Relaxed surfaces of TaScCo6 (Fm-3m)

Miller indices refer to the conventional cell with roughly a = 7.3 Å. A slab's termination, or an adsorbate's site, needn't be the most stable one. Unless it was free, the lattice is the bulk crystal's, which may come from another functional.

A (111) slab (18 Co, 3 Sc and 3 Ta atoms, net moment 18.6 μB), relaxed in r2SCAN with the first 8 atoms held:
24
Lattice="5.1683 0 0 -2.5841 4.4759 0 0 0 25.4497" pbc="T T F"
Co 0 1.492 11.67
Sc 2.584 1.492 11.67
Co -1.292 3.73 11.67
Co 1.292 3.73 11.67
Co 1.292 0.746 13.78
Co 3.876 0.746 13.78
Ta 0 2.984 13.78
Co 2.584 2.984 13.78
Sc 0 2.984 6.952
Co 1.349 0.779 7.583
Co 3.819 0.779 7.583
Co 2.584 2.918 7.583
Co -1.229 2.274 9.506
Co 1.229 2.274 9.506
Co 0 4.403 9.506
Ta 0 0 9.606
Sc 0 0 15.928
Co 2.584 0.009 15.901
Co 1.3 2.233 15.901
Co 3.868 2.233 15.901
Ta 2.584 1.492 17.933
Co 0 1.546 17.991
Co -1.245 3.703 17.991
Co 1.245 3.703 17.991

A (100) slab (18 Co, 3 Sc and 3 Ta atoms, net moment 20.5 μB), relaxed in r2SCAN with the first 8 atoms held:
24
Lattice="5.1683 0 0 0 5.1683 0 0 0 24.0363" pbc="T T F"
Sc 0 0 11.105
Co 2.584 0 11.105
Co 0 2.584 11.105
Ta 2.584 2.584 11.105
Co 1.292 1.292 12.932
Co 3.876 1.292 12.932
Co 1.292 3.876 12.932
Co 3.876 3.876 12.932
Sc 2.584 2.584 7.013
Ta 0 0 7.381
Co 2.584 0 7.652
Co 0 2.584 7.652
Co 1.316 1.315 9.208
Co 3.853 1.316 9.208
Co 1.315 3.852 9.208
Co 3.852 3.853 9.208
Co 2.584 0 14.593
Co 0 2.584 14.593
Ta 0 0 14.722
Sc 2.584 2.584 14.861
Co 3.585 0.696 16.671
Co 0.696 1.583 16.671
Co 4.472 3.585 16.671
Co 1.583 4.472 16.671

A (110) slab (24 Co, 4 Sc and 4 Ta atoms, net moment 26.2 μB), relaxed in r2SCAN:
32
Lattice="5.1683 0 0 0 7.3091 0 0 0 25.2366" pbc="T T F"
Co 1.477 1.613 7.889
Co 3.691 1.613 7.889
Sc 0 3.975 8.261
Co 2.584 6.691 8.368
Co 2.584 3.615 8.84
Ta 0 7.235 8.888
Co 1.256 5.411 9.978
Co 3.913 5.411 9.978
Co 1.134 2.05 10.092
Co 4.035 2.05 10.092
Sc 2.584 0.081 11.048
Co 0 0.014 11.312
Ta 2.584 3.745 11.382
Co 0 3.826 11.391
Co 1.259 1.916 12.595
Co 3.909 1.916 12.595
Co 1.325 5.571 12.642
Co 3.844 5.571 12.642
Co 2.584 0.172 13.846
Ta 0 0.09 13.855
Co 2.584 3.668 13.925
Sc 0 3.735 14.189
Co 1.451 5.705 15.145
Co 3.718 5.705 15.145
Co 1.329 1.757 15.259
Co 3.84 1.757 15.259
Ta 2.584 3.58 16.349
Co 0 7.27 16.396
Co 0 3.037 16.869
Sc 2.584 0.321 16.976
Co 1.107 5.267 17.347
Co 4.062 5.267 17.347

A (211) slab (42 Co, 7 Sc and 7 Ta atoms, net moment 46.9 μB), relaxed in r2SCAN:
56
Lattice="5.1683 0 0 0 12.6597 0 0 0 25.3437" pbc="T T F"
Co 2.583 3.861 7.271
Co 5.168 11.261 7.671
Sc 5.167 2.513 7.98
Co 1.133 5.435 8.186
Co 4.033 5.435 8.186
Co 2.583 1.896 8.461
Ta 5.167 7.986 8.545
Co 1.264 0.083 8.854
Co 3.903 0.083 8.853
Co 2.583 6.999 9.113
Sc 2.584 10.354 9.164
Co 5.168 10.397 9.682
Co 5.166 4.059 9.949
Ta 2.582 4.195 9.854
Co 1.252 2.095 10.433
Co 3.913 2.095 10.433
Co 1.285 8.497 10.463
Co 3.88 8.497 10.463
Sc 5.168 6.311 11.026
Co 2.583 12.57 11.037
Ta 5.167 12.65 11.109
Co 2.583 6.295 11.402
Co 1.309 10.547 11.81
Co 3.857 10.547 11.81
Co 1.295 4.259 12.038
Co 3.87 4.259 12.039
Sc 2.583 2.11 12.672
Co 5.167 2.11 12.672
Ta 2.583 8.44 12.672
Co 5.167 8.44 12.672
Co 1.295 12.621 13.305
Co 3.87 12.62 13.305
Co 1.309 6.332 13.534
Co 3.857 6.333 13.534
Co 2.583 10.584 13.941
Ta 5.167 4.23 14.235
Co 2.583 4.309 14.306
Sc 5.168 10.568 14.318
Co 1.252 2.125 14.911
Co 3.913 2.125 14.911
Co 1.285 8.382 14.881
Co 3.88 8.383 14.88
Co 5.166 0.161 15.395
Ta 2.582 0.025 15.49
Co 5.168 6.483 15.662
Sc 2.584 6.525 16.18
Co 2.583 9.881 16.231
Co 1.264 4.137 16.49
Co 3.903 4.137 16.491
Ta 5.167 8.893 16.799
Co 2.583 2.324 16.882
Co 1.133 11.444 17.157
Co 4.033 11.444 17.157
Sc 5.167 1.707 17.364
Co 5.168 5.618 17.673
Co 2.583 0.359 18.073
